Relaxed point defects in AlSc3O6 (Ia-3)

Each is one defect in a periodic cell, named by the atoms that it adds and removes. Nearby atoms may have rearranged, and its site needn't be the most stable one. Unless it was free, the lattice is the bulk crystal's, which may come from another functional.

One O vacancy (Al16O95Sc48, charge +2), relaxed in r2SCAN:
159
Lattice="-9.6036 -9.6036 0 -9.6036 0 -9.6036 0 -9.6036 -9.6036" pbc="T T T"
O -11.152 -10.768 -18.07
O -13.291 -12.839 -18.028
O -15.63 -15.521 -17.636
Al -16.993 -16.704 -16.981
Sc -14.06 -14.396 -16.809
Al -11.998 -12.009 -16.801
Sc -9.946 -9.607 -16.8
O -15.574 -13.277 -15.983
O -13.213 -10.729 -15.98
O -8.288 -8.442 -15.965
O -13.396 -16.077 -15.563
O -17.582 -15.572 -15.573
O -10.703 -11.178 -15.573
O -12.838 -13.267 -15.522
O -11.102 -8.429 -15.503
Sc -14.396 -11.996 -14.779
Sc -9.577 -7.181 -14.764
Sc -11.988 -14.78 -14.411
Sc -16.789 -14.023 -14.41
Sc -11.989 -9.974 -14.402
Sc -7.27 -9.34 -14.342
Sc -9.624 -12.032 -14.034
Sc -14.272 -16.75 -13.88
O -12.763 -18.031 -13.253
O -15.957 -15.605 -13.301
O -11.181 -13.25 -13.303
O -8.045 -10.799 -13.293
O -12.808 -8.429 -13.284
O -10.711 -15.982 -13.23
O -15.508 -12.838 -13.231
O -13.277 -11.179 -13.233
O -8.473 -8.041 -13.22
O -10.691 -6.375 -13.226
O -5.916 -8.552 -13.046
O -13.2 -15.512 -12.785
O -18.015 -13.296 -12.822
O -8.42 -13.289 -12.831
O -10.768 -10.734 -12.826
Al -11.95 -16.823 -11.971
Sc -14.793 -14.387 -11.989
Sc -9.967 -14.405 -12.01
Al -16.794 -12.003 -11.998
Al -11.996 -12.003 -12.008
Al -7.187 -12.015 -11.992
Sc -14.019 -9.596 -12.004
Sc -9.243 -9.61 -11.979
Sc -4.391 -9.629 -12.004
Al -11.997 -7.197 -11.998
Al -7.228 -7.179 -12.005
Sc -9.97 -4.796 -11.993
O -10.753 -18.102 -11.167
O -8.416 -15.524 -11.201
O -13.222 -13.3 -11.193
O -15.566 -10.711 -11.158
O -5.959 -10.699 -11.196
O -10.764 -8.487 -11.177
O -8.424 -5.917 -11.177
O -10.71 -12.83 -10.784
O -8.469 -11.174 -10.783
O -13.289 -8.028 -10.757
O -3.674 -8.036 -10.771
O -5.913 -6.404 -10.795
O -10.708 -3.228 -10.756
O -11.169 -15.579 -10.72
O -15.975 -13.241 -10.717
O -6.363 -13.215 -10.728
O -18.069 -11.172 -10.743
O -12.818 -10.779 -10.72
O -3.203 -10.776 -10.711
O -7.999 -8.428 -10.738
O -11.172 -5.978 -10.706
Sc -9.615 -16.8 -10.009
Sc -14.378 -12.027 -10.017
Sc -4.782 -11.994 -9.975
Sc -9.593 -7.201 -9.972
Sc -7.21 -14.735 -9.648
Sc -11.989 -14.025 -9.602
Sc -16.814 -9.978 -9.597
Sc -7.182 -9.966 -9.599
Sc -11.981 -9.229 -9.616
Sc -2.386 -9.231 -9.583
Sc -7.193 -5.191 -9.594
Sc -12.003 -4.437 -9.592
Sc -9.59 -11.985 -9.24
Sc -14.403 -7.202 -9.2
Sc -4.784 -7.2 -9.221
Sc -9.602 -2.409 -9.214
O -8.563 -15.907 -8.489
O -8.017 -13.209 -8.489
O -15.519 -11.235 -8.462
O -11.162 -10.769 -8.486
O -6.358 -8.423 -8.483
O -12.854 -5.99 -8.46
O -3.203 -5.964 -8.482
O -8.031 -3.647 -8.487
O -13.275 -12.819 -8.437
O -5.898 -11.166 -8.435
O -10.719 -8.021 -8.43
O -1.077 -8.035 -8.421
O -8.479 -6.382 -8.422
O -15.965 -8.427 -8.251
O -10.766 -13.273 -8.03
O -8.415 -10.705 -8.035
O -13.229 -8.517 -8.027
O -3.601 -8.477 -8.014
O -5.959 -5.906 -8.024
O -10.777 -3.689 -8.013
O -8.399 -1.126 -7.998
Sc -14.66 -9.82 -7.35
Sc -9.236 -14.341 -7.194
Al -11.962 -12.015 -7.199
Al -7.187 -11.983 -7.207
Sc -9.958 -9.601 -7.202
Sc -5.159 -9.594 -7.196
Al -11.996 -7.231 -7.205
Al -7.189 -7.203 -7.193
Al -2.372 -7.192 -7.197
Sc -9.231 -4.814 -7.198
Sc -4.408 -4.796 -7.201
Al -7.213 -2.443 -7.22
O -13.167 -10.75 -6.369
O -8.42 -8.481 -6.366
O -10.813 -5.927 -6.371
O -1.138 -5.908 -6.367
O -5.959 -3.631 -6.379
O -8.469 -12.822 -5.965
O -10.678 -11.179 -5.966
O -5.906 -8.017 -5.969
O -3.654 -6.379 -5.97
O -8.466 -3.209 -5.974
O -6.362 -10.766 -5.916
O -11.175 -8.436 -5.918
O -8.035 -5.964 -5.908
O -3.205 -3.636 -5.913
O -6.252 -1.045 -5.916
Sc -9.591 -7.207 -5.165
Sc -4.753 -2.406 -5.147
Sc -11.948 -9.987 -4.784
Sc -7.185 -9.223 -4.796
Sc -2.38 -5.178 -4.791
Sc -7.188 -4.42 -4.797
Sc -9.577 -12.003 -4.408
Sc -4.782 -7.199 -4.427
O -7.997 -10.778 -3.663
O -6.353 -5.963 -3.683
O -1.558 -3.626 -3.673
O -8.477 -8.032 -3.61
O -5.905 -3.211 -3.629
O -3.643 -1.576 -3.618
O -10.739 -10.72 -3.206
O -5.957 -8.477 -3.219
O -3.609 -5.918 -3.218
Sc -9.197 -9.609 -2.388
Al -7.178 -7.194 -2.404
Sc -5.15 -4.802 -2.398
Al -2.373 -2.408 -2.385
O -3.614 -3.684 -1.566
O -5.905 -6.368 -1.153
O -7.983 -8.421 -1.072

One interstitial O atom (Al16O97Sc48, charge -2), relaxed in r2SCAN:
161
Lattice="-9.6036 -9.6036 0 -9.6036 0 -9.6036 0 -9.6036 -9.6036" pbc="T T T"
O -13.328 -12.866 -18.031
O -11.384 -10.8 -17.969
O -15.581 -15.53 -17.632
Sc -9.968 -9.554 -16.961
Al -16.812 -16.812 -16.812
Sc -14.043 -14.414 -16.812
Al -12.03 -12.002 -16.763
O -15.583 -13.293 -15.982
O -8.439 -8.474 -16
O -13.271 -10.708 -15.927
O -15.53 -17.633 -15.58
O -13.293 -15.982 -15.583
O -10.72 -11.178 -15.552
O -17.633 -15.581 -15.529
O -12.847 -13.227 -15.518
O -11.176 -8.427 -15.55
Sc -14.422 -11.997 -14.768
Sc -9.625 -7.211 -14.797
Sc -11.997 -14.768 -14.422
Sc -16.812 -14.043 -14.414
Sc -11.985 -9.973 -14.425
Sc -7.215 -9.23 -14.421
Sc -14.415 -16.812 -14.042
Sc -9.613 -12.002 -14.03
O -12.866 -18.031 -13.327
O -10.708 -15.927 -13.271
O -15.983 -15.583 -13.292
O -11.181 -13.228 -13.282
O -8.024 -10.777 -13.285
O -12.807 -8.423 -13.288
O -15.518 -12.847 -13.227
O -13.282 -11.181 -13.227
O -8.498 -8.032 -13.242
O -10.717 -6.373 -13.222
O -18.032 -13.328 -12.865
O -13.228 -15.518 -12.847
O -8.423 -13.288 -12.806
O -10.772 -10.715 -12.814
O -5.986 -8.491 -12.834
Al -12.002 -16.763 -12.029
Sc -14.769 -14.422 -11.997
Sc -9.974 -14.425 -11.985
Al -16.764 -12.029 -12.001
Al -12.004 -12.003 -12.003
Al -7.2 -12.005 -12
Sc -14.03 -9.612 -12.002
Sc -9.226 -9.606 -12.007
Sc -4.411 -9.582 -11.996
Al -12.001 -7.2 -12.005
Al -7.202 -7.207 -12.007
Sc -9.978 -4.786 -11.992
O -10.8 -17.969 -11.384
O -8.428 -15.55 -11.176
O -13.228 -13.282 -11.181
O -15.552 -10.719 -11.178
O -5.965 -10.71 -11.175
O -10.772 -8.484 -11.177
O -8.431 -5.922 -11.184
O -10.716 -12.814 -10.771
O -17.969 -11.384 -10.799
O -8.484 -11.177 -10.771
O -13.286 -8.023 -10.777
O -3.658 -8.031 -10.78
O -5.92 -6.401 -10.784
O -10.734 -3.207 -10.768
O -11.179 -15.552 -10.719
O -15.927 -13.271 -10.708
O -6.373 -13.222 -10.716
O -12.815 -10.772 -10.715
O -3.208 -10.768 -10.733
O -8.031 -8.436 -10.723
O -11.176 -5.965 -10.709
Sc -9.554 -16.961 -9.969
Sc -14.425 -11.985 -9.973
Sc -4.787 -11.992 -9.977
Sc -9.602 -7.2 -9.982
Sc -2.247 -9.239 -9.653
Sc -7.211 -14.797 -9.625
Sc -12.002 -14.03 -9.612
Sc -16.961 -9.969 -9.554
Sc -7.2 -9.982 -9.601
Sc -12.008 -9.225 -9.606
Sc -7.206 -5.177 -9.595
Sc -11.997 -4.411 -9.582
Sc -9.606 -12.007 -9.225
Sc -14.421 -7.215 -9.23
Sc -4.783 -7.223 -9.234
Sc -9.653 -2.246 -9.239
O -8.032 -13.242 -8.498
O -11.177 -10.772 -8.483
O -16 -8.439 -8.474
O -6.393 -8.436 -8.492
O -12.835 -5.985 -8.491
O -3.281 -5.936 -8.499
O -8.029 -3.655 -8.488
O -8.474 -16 -8.439
O -13.288 -12.807 -8.422
O -15.55 -11.176 -8.427
O -5.922 -11.184 -8.431
O -10.724 -8.03 -8.436
O -1.239 -7.824 -8.408
O -8.492 -6.393 -8.435
O -10.777 -13.286 -8.023
O -8.436 -10.724 -8.03
O -13.243 -8.498 -8.031
O -3.656 -8.488 -8.029
O -5.98 -5.925 -8.026
O -10.78 -3.658 -8.031
O -8.408 -1.238 -7.823
Sc -9.23 -14.421 -7.215
Al -12.005 -12 -7.2
Al -7.207 -12.007 -7.202
Sc -14.797 -9.625 -7.211
Sc -9.982 -9.601 -7.2
Sc -5.178 -9.595 -7.205
Al -12.008 -7.202 -7.207
Al -7.204 -7.204 -7.204
Al -2.444 -7.178 -7.206
Sc -9.234 -4.783 -7.222
Sc -4.439 -4.786 -7.21
Al -7.206 -2.444 -7.178
O -13.222 -10.716 -6.373
O -8.436 -8.492 -6.393
O -10.785 -5.92 -6.401
O -5.98 -3.69 -6.36
O -1.176 -5.88 -6.342
O -8.491 -12.834 -5.985
O -10.71 -11.175 -5.965
O -5.925 -8.026 -5.979
O -3.69 -6.36 -5.98
O -6.401 -10.785 -5.919
O -11.184 -8.431 -5.922
O -8.027 -5.98 -5.925
O -3.225 -3.624 -5.915
O -8.5 -3.28 -5.936
O -6.342 -1.176 -5.879
Sc -9.595 -7.205 -5.177
Sc -4.793 -2.395 -5.165
Sc -11.993 -9.977 -4.786
Sc -7.223 -9.234 -4.782
Sc -2.396 -5.165 -4.793
Sc -7.211 -4.439 -4.785
Sc -9.583 -11.997 -4.41
Sc -4.786 -7.21 -4.439
O -8.032 -10.78 -3.657
O -8.488 -8.029 -3.655
O -6.361 -5.98 -3.689
O -1.575 -3.627 -3.678
O -5.915 -3.225 -3.624
O -3.678 -1.575 -3.626
O -5.937 -8.499 -3.28
O -10.769 -10.734 -3.207
O -3.625 -5.914 -3.225
Al -7.178 -7.206 -2.444
Sc -5.165 -4.793 -2.395
Al -2.396 -2.395 -2.395
Sc -9.24 -9.653 -2.246
O -3.627 -3.678 -1.575
O -7.824 -8.407 -1.238
O -5.88 -6.342 -1.176
O 0 0 0
